Relaxed structures from a DFT study of these cases:
- an N dangling bond (backed by two Si) with added H near the interface of SiO2 on Si3N4
- an N dangling bond (backed by two Si) near the interface of SiO2 on Si3N4

They can include metastable forms and reference structures, such as a clean host or a free molecule. Learned potentials proposed many of the starting structures, and made any amorphous part.

A periodic cell (H10N81O75Si97, charge -1), relaxed in HSE06:
263
Lattice="11.3 0 0 0 11.3 0 0.0291 0.0511 25.4063" pbc="T T T"
O 6.3 10.144 0.144
Si 6.865 8.624 0.251
Si 3.216 9.724 0.317
O 10.494 10.586 0.325
O 9.013 5.899 0.359
N 1.791 6.472 0.359
N 10.715 7.865 0.437
Si 9.629 2.254 0.698
O 5.001 5.916 0.789
N 4.193 8.365 0.82
O 11.08 2.949 0.939
N 1.675 9.265 0.881
Si 1.15 2.026 1.065
Si 6.133 4.793 1.085
N 3.777 11.142 1.091
N 8.299 3.101 1.296
Si 3.478 3.834 1.335
Si 5.507 10.91 1.29
Si 10.008 6.613 1.42
N 6.266 1.039 1.619
O 2.557 2.542 1.673
N 5.089 3.513 1.722
N 9.257 0.872 1.819
N 6.626 7.962 1.832
Si 10.618 11.131 1.887
N 11.203 5.506 2.01
Si 1.521 6.134 1.983
Si 7.772 1.603 2.078
N 0.675 0.883 2.211
N 2.712 4.961 2.343
N 7.114 5.282 2.426
Si 5.034 8.416 2.386
Si 1.304 9.193 2.582
Si 5.515 2.156 2.726
Si 8.038 3.896 2.815
N 10.98 9.77 2.847
N 5.205 10.057 2.803
N 9.148 7.11 2.897
Si 3.754 11.022 2.891
Si 7.394 6.92 2.961
H 10.269 9.056 2.953
N 1.475 7.545 3.084
N 7.07 2.549 3.407
Si 10.977 4.617 3.472
H 3.607 6.906 3.481
N 2.383 10.183 3.511
N 4.304 1.268 3.632
N 0.873 3.418 3.736
N 9.49 3.842 3.744
N 4.404 7.484 3.691
Si 0.703 1.688 3.834
Si 2.376 4.235 3.858
H 9.733 1.891 4.129
N 10.457 1.259 4.432
Si 9.652 6.714 4.54
N 11.159 5.999 4.64
N 6.819 7.373 4.575
N 2.411 5.663 4.732
Si 1.342 6.916 4.739
N 1.958 1.133 4.895
N 3.424 3.521 4.998
Si 3.518 1.859 5.113
N 8.432 5.551 5.099
Si 1.89 10.709 5.106
H 7.39 2.476 5.203
Si 5.239 7.197 5.168
Si 9.031 4.018 5.479
N 0.323 10.393 5.663
Si 10.276 0.29 5.775
N 9.257 7.776 5.842
Si 7.782 6.842 5.92
N 8.045 2.712 5.951
Si 3.295 4.987 5.976
N 4.86 5.659 6.021
N 1.862 7.693 6.214
N 3.073 10.136 6.233
N 8.91 10.667 6.263
H 10.806 5.027 6.416
H 5.546 10.664 6.419
N 5.065 8.275 6.547
N 4.172 1.528 6.681
N 10.162 4.291 6.669
Si 3.356 8.517 6.798
Si 9.289 9.076 6.902
Si 4.277 11.127 6.972
N 10.727 0.827 7.3
N 2.278 5.167 7.379
Si 5.791 5.263 7.434
N 6.992 6.552 7.384
Si 0.347 10.626 7.377
Si 7.475 2.486 7.554
N 6.057 3.537 7.641
N 7.689 9.157 7.736
Si 7.976 10.895 7.744
Si 1.828 6.79 7.761
Si 6.327 8.13 7.849
N 6.783 0.862 7.908
N 10.75 9.277 7.949
N 1.622 0.199 8.132
Si 4.671 2.55 8.087
N 0.581 3.136 8.25
Si 10.232 3.865 8.315
N 3.18 7.688 8.32
Si 0.515 1.492 8.394
N 8.929 2.69 8.475
Si 1.925 4.055 8.638
N 4.208 10.842 8.696
N 3.262 3.095 8.873
N 4.914 5.541 8.854
N 0.612 6.968 8.953
Si 5.658 0.37 9.23
N 8.871 11.165 9.179
Si 0.238 8.593 9.302
Si 4.303 7.013 9.438
Si 2.582 10.972 9.426
N 5.621 8.146 9.459
Si 9.395 1.476 9.574
N 10.187 4.908 9.564
H 5.302 4.994 9.613
N 5.085 1.856 9.703
N 1.69 9.555 9.866
N 11.075 1.249 9.958
N 1.706 4.828 10.165
Si 0.176 5.686 10.169
N 6.463 10.65 10.296
Si 3.553 2.304 10.402
N 2.401 0.998 10.659
Si 8.053 11.179 10.666
Si 5.873 9.138 10.836
N 10.901 8.683 10.892
N 8.426 1.573 10.971
N 3.867 6.497 11.03
H 8.789 7.035 11.042
Si 2.915 5.027 11.336
Si 0.644 0.856 11.35
Si 1.166 9.21 11.458
N 3.668 3.478 11.705
N 11.184 6.254 11.84
Si 9.976 7.508 11.753
O 7.049 8.746 11.921
N 4.48 9.17 11.909
N 8.709 10.762 12.225
Si 3.761 7.638 12.308
N 0.946 10.679 12.268
N 2.045 8.031 12.409
Si 9.079 1.178 12.474
N 10.784 1.591 12.584
O 2.255 5.434 12.781
O 5.606 4.74 12.937
Si 1.154 6.619 12.916
Si 7.449 9.94 12.989
N 6.095 11.062 13.031
Si 4.525 3.537 13.237
N 9.614 8.164 13.309
Si 4.62 10.239 13.301
H 10.18 8.984 13.494
O 3.271 11.116 13.512
O 5.408 2.245 13.589
O 8.043 1.643 13.664
N 4.664 7.058 13.75
Si 1.707 10.749 13.779
Si 6.513 1.151 13.942
Si 6.013 5.967 13.906
O 7.457 6.758 13.906
Si 0.116 1.885 14.115
O 1.169 3.098 14.201
O 0.85 6.889 14.508
Si 8.424 7.95 14.506
O 0.948 0.585 14.608
O 3.597 3.731 14.606
N 7.58 9.45 14.642
O 1.51 9.446 14.687
N 4.859 9.552 14.892
O 10.254 2.143 15.19
Si 4.527 7.925 15.233
O 6.196 5.168 15.321
Si 2.242 3.299 15.407
Si 1.539 8.03 15.44
O 6.401 0.541 15.46
Si 6.297 10.201 15.61
O 3.058 7.647 15.825
O 9.116 7.774 15.96
O 2.423 1.889 16.249
O 5.631 7.406 16.334
O 1.537 4.374 16.454
Si 6.336 5.979 16.703
Si 10.25 1.987 16.785
O 10.506 5.803 16.832
O 0.836 8.242 16.877
O 8.764 1.547 17.169
Si 9.301 6.8 17.226
O 6.172 9.977 17.229
O 0.095 0.97 17.276
O 7.827 6.108 17.33
Si 1.7 0.904 17.366
Si 0.214 4.67 17.385
O 10.583 3.371 17.509
O 1.975 10.582 17.49
O 5.489 5.132 17.748
Si 1.227 9.254 18.09
O 4.702 2.798 18.39
Si 7.989 1.789 18.551
O 7.294 3.252 18.602
Si 5.851 10.774 18.604
O 6.852 0.703 18.716
O 2.28 1.572 18.729
Si 5.821 3.917 18.738
O 9.662 7.515 18.654
O 11.103 9.695 18.734
O 4.399 0.168 18.758
O 0.591 5.082 18.889
Si 3.842 1.644 19.131
O 2.103 8.406 19.192
Si 9.986 8.844 19.541
O 9.062 1.494 19.715
O 8.571 9.577 19.78
O 6.046 9.838 19.922
O 5.754 4.632 20.179
O 3.84 6.568 20.212
Si 0.739 4.966 20.487
Si 2.505 7.472 20.473
O 3.924 2.105 20.677
O 1.844 3.809 20.721
O 1.314 6.436 20.908
Si 7.374 9.84 20.853
Si 4.843 5.615 21.08
O 10.608 8.742 21.051
Si 8.975 0.984 21.246
O 10.656 4.541 21.278
Si 3.135 3.241 21.508
O 7.67 11.322 21.495
O 10.24 0.054 21.617
O 2.868 8.448 21.725
O 8.969 2.401 22.034
O 3.998 4.54 21.954
O 5.791 6.536 21.983
O 7.263 8.709 22.008
Si 10.837 9.947 22.143
O 1.114 10.252 22.375
Si 10.044 3.552 22.453
O 2.66 2.467 22.817
Si 6.807 7.404 22.881
O 11.289 2.691 22.993
Si 2.182 9.195 22.974
O 8.085 6.487 23.28
O 10.127 9.452 23.501
Si 1.407 2.947 23.685
O 9.324 4.334 23.675
O 1.452 4.624 23.752
O 1.27 8.138 23.802
O 3.671 6.546 24.019
O 3.214 9.818 24.068
Si 8.331 5.363 24.437
N 6.107 7.787 24.396
Si 2.534 5.507 24.596
H 9.534 1.834 24.728
O 1.496 1.891 24.908
O 6.923 4.763 25.017
Si 4.704 7.164 25.144
Si 9.956 9.265 25.095
O 3.346 4.238 25.192
Si 1.071 7.989 25.396
O 8.436 8.883 25.351

A periodic cell (H10N81O75Si97, charge +2, net moment 1 μB), relaxed in HSE06:
263
Lattice="11.3 0 0 0 11.3 0 0.0291 0.0511 25.4063" pbc="T T T"
O 6.313 10.143 0.135
Si 6.881 8.625 0.221
N 1.812 6.481 0.342
Si 3.217 9.735 0.29
O 10.508 10.586 0.32
O 9.001 5.893 0.377
N 10.73 7.874 0.442
Si 9.656 2.241 0.675
O 4.997 5.94 0.799
N 4.204 8.376 0.8
N 1.685 9.269 0.879
O 11.08 2.964 0.981
Si 1.155 2.038 1.067
Si 6.113 4.802 1.058
N 3.778 11.146 1.088
N 8.299 3.065 1.241
Si 3.482 3.837 1.324
Si 5.506 10.905 1.267
Si 10.028 6.612 1.386
N 6.261 1.031 1.61
O 2.55 2.56 1.704
N 5.091 3.518 1.726
N 6.649 7.972 1.831
N 9.282 0.87 1.859
Si 10.641 11.118 1.864
Si 7.774 1.577 2.041
N 11.227 5.529 2
Si 1.551 6.146 1.955
N 0.671 0.898 2.232
N 2.734 4.977 2.347
Si 5.047 8.422 2.34
N 7.115 5.268 2.414
Si 1.318 9.2 2.566
Si 5.524 2.156 2.708
Si 8.035 3.869 2.726
N 5.208 10.052 2.798
Si 7.414 6.902 2.902
N 9.158 7.067 2.925
H 10.287 9.053 2.906
N 10.995 9.777 2.861
Si 3.763 11.022 2.873
N 1.503 7.552 3.08
N 7.095 2.539 3.386
Si 10.992 4.634 3.428
H 3.618 6.921 3.443
N 2.39 10.191 3.513
N 4.313 1.27 3.631
N 9.472 3.903 3.686
N 4.45 7.452 3.656
H 9.715 1.446 3.799
Si 0.704 1.716 3.831
N 0.88 3.45 3.764
Si 2.396 4.251 3.848
N 10.453 1.352 4.482
Si 9.696 6.745 4.547
N 11.183 6.003 4.65
N 6.873 7.213 4.598
N 2.44 5.679 4.742
Si 1.362 6.925 4.709
N 1.953 1.157 4.911
N 3.44 3.528 5.013
Si 3.532 1.856 5.098
Si 5.258 7.096 5.096
Si 1.884 10.731 5.082
H 7.396 2.365 5.206
N 8.559 5.509 5.321
Si 9.043 3.86 5.366
N 0.329 10.403 5.675
Si 10.288 0.31 5.772
N 9.266 7.79 5.859
N 8.04 2.646 5.956
Si 3.284 4.973 5.983
Si 7.818 6.853 5.997
N 4.848 5.69 6.082
H 10.911 4.91 6.201
N 1.838 7.701 6.21
N 3.079 10.145 6.226
N 8.917 10.686 6.269
N 5.047 8.206 6.534
H 5.534 10.541 6.506
N 10.203 4.263 6.551
N 4.201 1.509 6.673
Si 3.288 8.538 6.777
Si 9.32 9.11 6.902
Si 4.267 11.123 7.006
N 10.736 0.858 7.299
N 2.267 5.168 7.38
N 6.997 6.56 7.445
Si 0.36 10.649 7.378
Si 5.795 5.261 7.492
Si 7.461 2.49 7.567
N 6.056 3.544 7.645
Si 1.832 6.788 7.735
N 7.714 9.17 7.747
Si 7.993 10.921 7.759
N 6.789 0.875 7.916
N 10.76 9.295 7.95
Si 6.413 8.124 7.977
N 1.63 0.218 8.143
Si 4.66 2.537 8.089
N 0.549 3.176 8.234
Si 10.246 3.853 8.215
N 3.208 7.679 8.287
Si 0.519 1.501 8.408
N 8.942 2.764 8.503
Si 1.933 4.068 8.646
N 4.2 10.843 8.719
N 3.239 3.079 8.864
N 4.903 5.54 8.889
N 0.61 6.975 8.935
N 8.885 11.197 9.186
Si 5.655 0.374 9.252
Si 0.232 8.632 9.314
N 10.2 5.137 9.353
Si 4.302 7.017 9.477
N 5.624 8.149 9.501
Si 2.576 10.983 9.456
Si 9.407 1.496 9.601
N 5.079 1.866 9.698
H 5.248 4.974 9.656
N 1.69 9.544 9.859
N 11.091 1.308 9.967
N 1.683 4.821 10.173
Si 0.249 5.774 10.206
N 6.478 10.649 10.283
Si 3.55 2.306 10.425
N 2.395 1.007 10.666
Si 8.056 11.198 10.688
N 10.896 8.682 10.89
Si 5.867 9.164 10.893
N 8.434 1.598 10.978
N 3.832 6.504 11.038
H 8.773 7.054 11.031
Si 0.635 0.876 11.391
Si 2.91 5.021 11.37
Si 1.164 9.214 11.475
N 3.659 3.484 11.705
N 11.155 6.254 11.824
Si 9.941 7.538 11.768
O 7.061 8.763 11.931
N 4.46 9.182 11.917
N 8.707 10.781 12.232
Si 3.752 7.647 12.338
N 0.947 10.687 12.262
N 2.022 8.013 12.39
Si 9.075 1.196 12.502
N 10.782 1.614 12.591
O 2.209 5.418 12.782
O 5.577 4.755 12.929
Si 1.133 6.62 12.943
Si 7.45 9.954 13.021
N 6.091 11.069 13.021
Si 4.52 3.543 13.269
N 9.598 8.168 13.317
Si 4.615 10.254 13.332
O 3.261 11.128 13.506
O 5.399 2.244 13.573
H 10.205 8.945 13.552
O 8.027 1.659 13.666
N 4.642 7.064 13.751
Si 1.702 10.754 13.797
Si 6 5.971 13.917
O 7.437 6.771 13.882
Si 6.5 1.155 13.957
Si 0.108 1.897 14.144
O 1.173 3.096 14.203
O 0.819 6.897 14.511
Si 8.402 7.943 14.528
O 0.919 0.576 14.606
O 3.583 3.737 14.611
O 1.509 9.426 14.656
N 7.573 9.454 14.659
N 4.853 9.553 14.899
O 10.233 2.149 15.194
O 6.19 5.167 15.316
Si 4.512 7.927 15.251
Si 2.232 3.295 15.433
O 6.386 0.536 15.461
Si 1.52 8.032 15.461
Si 6.287 10.2 15.645
O 3.04 7.638 15.82
O 9.113 7.757 15.956
O 2.411 1.877 16.245
O 5.63 7.401 16.321
O 1.524 4.373 16.461
Si 6.327 5.969 16.713
Si 10.23 1.983 16.799
O 10.504 5.802 16.84
O 0.813 8.256 16.879
O 8.745 1.536 17.17
Si 9.295 6.791 17.24
O 6.151 9.971 17.248
O 0.083 0.966 17.263
O 7.818 6.103 17.327
Si 1.687 0.901 17.381
Si 0.203 4.665 17.404
O 10.569 3.367 17.515
O 1.966 10.58 17.485
O 5.465 5.127 17.741
Si 1.215 9.262 18.102
O 4.68 2.792 18.382
Si 7.967 1.789 18.552
O 7.273 3.251 18.582
Si 5.83 10.773 18.629
O 6.834 0.699 18.721
O 2.262 1.577 18.736
Si 5.8 3.908 18.732
O 9.65 7.519 18.655
O 11.091 9.704 18.738
O 4.376 0.162 18.767
O 0.585 5.075 18.904
Si 3.826 1.642 19.137
O 2.092 8.4 19.188
Si 9.972 8.85 19.539
O 9.041 1.509 19.719
O 8.559 9.585 19.779
O 6.03 9.835 19.94
O 5.739 4.621 20.174
O 3.841 6.569 20.214
Si 0.735 4.966 20.502
Si 2.503 7.468 20.466
O 3.919 2.105 20.681
O 1.829 3.803 20.75
O 1.316 6.436 20.919
Si 7.367 9.846 20.855
O 10.6 8.749 21.048
Si 4.838 5.608 21.075
Si 8.957 0.992 21.245
O 10.652 4.547 21.301
Si 3.136 3.24 21.513
O 7.66 11.322 21.506
O 10.229 0.069 21.619
O 2.87 8.455 21.715
O 8.955 2.403 22.049
O 3.99 4.544 21.965
O 5.797 6.519 21.986
O 7.273 8.709 22.012
Si 10.831 9.962 22.12
O 1.106 10.269 22.372
Si 10.039 3.545 22.453
O 2.67 2.464 22.832
Si 6.819 7.396 22.855
Si 2.18 9.212 22.945
O 11.277 2.678 23.009
O 8.1 6.487 23.285
O 10.13 9.456 23.492
Si 1.403 2.937 23.671
O 9.334 4.313 23.711
O 1.445 4.615 23.767
O 1.275 8.153 23.792
O 3.681 6.545 24.003
O 3.212 9.829 24.056
Si 8.336 5.357 24.425
N 6.126 7.778 24.39
Si 2.545 5.502 24.566
H 9.604 1.761 24.728
O 1.492 1.898 24.923
O 6.922 4.768 25.02
Si 4.712 7.168 25.115
Si 9.966 9.268 25.07
O 3.363 4.246 25.191
Si 1.084 7.994 25.374
O 8.458 8.887 25.384

A periodic cell (H10N81O75Si97, charge +1, net moment 2 μB), relaxed in HSE06:
263
Lattice="11.3 0 0 0 11.3 0 0.0291 0.0511 25.4063" pbc="T T T"
O 6.307 10.135 0.148
Si 6.871 8.617 0.244
N 1.804 6.478 0.347
Si 3.215 9.724 0.308
O 10.497 10.582 0.32
O 9.003 5.89 0.377
N 10.721 7.869 0.443
Si 9.647 2.234 0.68
O 4.993 5.927 0.803
N 4.198 8.365 0.822
N 1.677 9.268 0.882
O 11.075 2.956 0.966
Si 1.149 2.032 1.069
Si 6.113 4.793 1.069
N 3.775 11.137 1.098
N 8.293 3.062 1.246
Si 3.478 3.831 1.328
Si 5.501 10.895 1.284
Si 10.022 6.609 1.4
N 6.255 1.025 1.614
O 2.548 2.55 1.697
N 5.088 3.508 1.726
N 6.639 7.962 1.845
N 9.273 0.864 1.855
Si 10.634 11.114 1.869
Si 7.766 1.574 2.046
N 11.223 5.524 2.001
Si 1.548 6.146 1.965
N 0.664 0.893 2.228
N 2.727 4.97 2.342
N 7.116 5.262 2.416
Si 5.037 8.409 2.378
Si 1.315 9.197 2.575
Si 5.517 2.149 2.719
Si 8.033 3.865 2.736
N 5.206 10.047 2.81
Si 7.405 6.896 2.929
N 9.154 7.066 2.928
H 10.279 9.05 2.92
N 10.988 9.772 2.859
Si 3.759 11.016 2.89
N 1.498 7.55 3.076
N 7.09 2.534 3.39
Si 10.988 4.639 3.44
H 3.704 6.821 3.471
N 2.383 10.189 3.518
N 4.309 1.262 3.639
N 9.469 3.898 3.692
N 4.451 7.461 3.702
H 9.7 1.473 3.821
Si 0.7 1.709 3.836
N 0.87 3.443 3.752
Si 2.387 4.243 3.848
N 10.451 1.341 4.481
N 11.189 6.01 4.647
Si 9.701 6.756 4.555
N 6.882 7.201 4.606
N 2.44 5.669 4.732
Si 1.383 6.93 4.715
N 1.948 1.149 4.908
N 3.427 3.52 4.995
Si 3.522 1.857 5.108
Si 1.891 10.72 5.101
H 7.387 2.378 5.22
Si 5.264 7.148 5.18
N 8.567 5.517 5.315
Si 9.045 3.868 5.379
N 0.327 10.403 5.678
Si 10.286 0.306 5.778
N 9.273 7.793 5.866
N 8.037 2.657 5.964
Si 3.309 4.975 5.969
N 4.873 5.64 6.048
Si 7.822 6.853 6.008
H 10.917 4.91 6.209
N 1.878 7.708 6.198
N 3.081 10.151 6.236
N 8.914 10.691 6.267
N 5.089 8.264 6.532
H 5.554 10.667 6.46
N 10.209 4.263 6.553
N 4.178 1.538 6.685
Si 3.375 8.53 6.781
Si 9.298 9.112 6.914
Si 4.276 11.14 6.986
N 10.736 0.861 7.301
N 2.271 5.173 7.367
N 6.998 6.561 7.44
Si 0.359 10.647 7.38
Si 5.79 5.269 7.471
Si 7.459 2.5 7.579
N 6.062 3.548 7.666
Si 1.847 6.804 7.724
N 7.693 9.173 7.738
Si 7.974 10.915 7.751
N 6.792 0.888 7.929
Si 6.324 8.15 7.871
N 10.751 9.301 7.954
N 1.627 0.221 8.144
Si 4.663 2.551 8.095
N 0.557 3.177 8.243
Si 10.254 3.854 8.213
N 3.181 7.697 8.31
Si 0.523 1.504 8.406
N 8.949 2.766 8.504
Si 1.941 4.079 8.635
N 4.204 10.854 8.708
N 3.24 3.086 8.875
N 4.895 5.544 8.875
N 0.601 6.975 8.923
Si 5.652 0.381 9.249
N 8.882 11.194 9.176
Si 0.232 8.63 9.306
N 10.203 5.131 9.357
Si 2.583 10.981 9.443
Si 4.295 7.027 9.452
N 5.611 8.161 9.467
Si 9.409 1.491 9.588
H 5.275 5.003 9.643
N 5.077 1.869 9.709
N 1.68 9.557 9.863
N 11.09 1.303 9.966
N 1.689 4.83 10.168
Si 0.254 5.778 10.192
N 6.472 10.655 10.286
Si 3.548 2.307 10.422
N 2.396 1.003 10.668
Si 8.054 11.196 10.674
N 10.895 8.679 10.887
Si 5.868 9.152 10.854
N 8.436 1.595 10.971
N 3.842 6.505 11.032
H 8.773 7.044 11.033
Si 0.64 0.871 11.378
Si 2.917 5.029 11.357
Si 1.16 9.216 11.468
N 3.655 3.484 11.709
N 11.161 6.252 11.821
Si 9.946 7.532 11.759
O 7.054 8.759 11.918
N 4.467 9.179 11.908
N 8.705 10.777 12.224
Si 3.755 7.647 12.321
N 0.939 10.684 12.266
N 2.025 8.02 12.392
Si 9.075 1.191 12.489
N 10.782 1.609 12.588
O 2.218 5.424 12.777
O 5.582 4.75 12.932
Si 1.139 6.622 12.932
Si 7.443 9.951 13.001
N 6.088 11.07 13.021
Si 4.516 3.542 13.261
N 9.603 8.163 13.312
Si 4.614 10.248 13.315
H 10.196 8.956 13.53
O 3.26 11.121 13.505
O 5.397 2.245 13.581
O 8.029 1.657 13.659
N 4.646 7.064 13.747
Si 1.7 10.752 13.791
Si 6.501 1.155 13.949
Si 6 5.971 13.911
O 7.441 6.766 13.885
Si 0.108 1.893 14.136
O 1.165 3.1 14.207
O 0.824 6.895 14.506
Si 8.405 7.946 14.517
O 0.929 0.581 14.607
O 3.582 3.738 14.611
N 7.572 9.454 14.645
O 1.5 9.433 14.665
N 4.853 9.554 14.893
O 10.235 2.142 15.193
Si 4.513 7.928 15.242
O 6.189 5.17 15.316
Si 2.231 3.299 15.428
O 6.391 0.539 15.458
Si 1.522 8.032 15.453
Si 6.288 10.201 15.629
O 3.042 7.642 15.817
O 9.109 7.763 15.953
O 2.411 1.883 16.249
O 5.625 7.404 16.324
O 1.525 4.377 16.462
Si 6.325 5.974 16.708
Si 10.233 1.984 16.795
O 10.5 5.804 16.837
O 0.818 8.25 16.878
O 8.749 1.54 17.173
Si 9.293 6.796 17.233
O 6.158 9.974 17.238
O 0.084 0.967 17.269
O 7.816 6.108 17.327
Si 1.689 0.902 17.378
Si 0.202 4.668 17.399
O 10.57 3.369 17.511
O 1.965 10.58 17.487
O 5.471 5.128 17.742
Si 1.216 9.258 18.099
O 4.685 2.794 18.387
Si 7.972 1.788 18.555
O 7.277 3.251 18.592
Si 5.836 10.771 18.619
O 6.838 0.699 18.721
O 2.266 1.573 18.735
Si 5.804 3.912 18.735
O 9.65 7.519 18.653
O 11.092 9.7 18.737
O 4.382 0.163 18.762
O 0.579 5.077 18.901
Si 3.83 1.641 19.136
O 2.092 8.401 19.191
Si 9.975 8.847 19.542
O 9.045 1.503 19.721
O 8.561 9.578 19.785
O 6.034 9.833 19.932
O 5.741 4.628 20.176
O 3.837 6.57 20.218
Si 0.733 4.965 20.499
Si 2.5 7.469 20.472
O 3.918 2.103 20.681
O 1.83 3.804 20.74
O 1.312 6.434 20.917
Si 7.365 9.841 20.858
O 10.604 8.745 21.05
Si 4.837 5.61 21.08
Si 8.959 0.987 21.248
O 10.65 4.543 21.297
Si 3.132 3.238 21.511
O 7.659 11.32 21.505
O 10.229 0.061 21.622
O 2.863 8.453 21.721
O 8.957 2.4 22.048
O 3.989 4.54 21.962
O 5.791 6.522 21.992
O 7.26 8.708 22.016
Si 10.83 9.955 22.131
O 1.105 10.263 22.382
Si 10.037 3.545 22.457
O 2.662 2.462 22.827
Si 6.81 7.397 22.871
O 11.277 2.681 23.009
Si 2.178 9.205 22.961
O 8.092 6.488 23.29
O 10.121 9.449 23.496
Si 1.401 2.938 23.678
O 9.326 4.318 23.702
O 1.445 4.616 23.763
O 1.266 8.146 23.798
O 3.677 6.542 24.013
O 3.213 9.815 24.068
Si 8.331 5.358 24.434
N 6.116 7.776 24.402
Si 2.54 5.501 24.578
H 9.585 1.762 24.729
O 1.492 1.894 24.921
O 6.918 4.765 25.022
Si 4.704 7.164 25.134
Si 9.956 9.26 25.078
O 3.355 4.238 25.191
Si 1.076 7.991 25.384
O 8.446 8.878 25.38
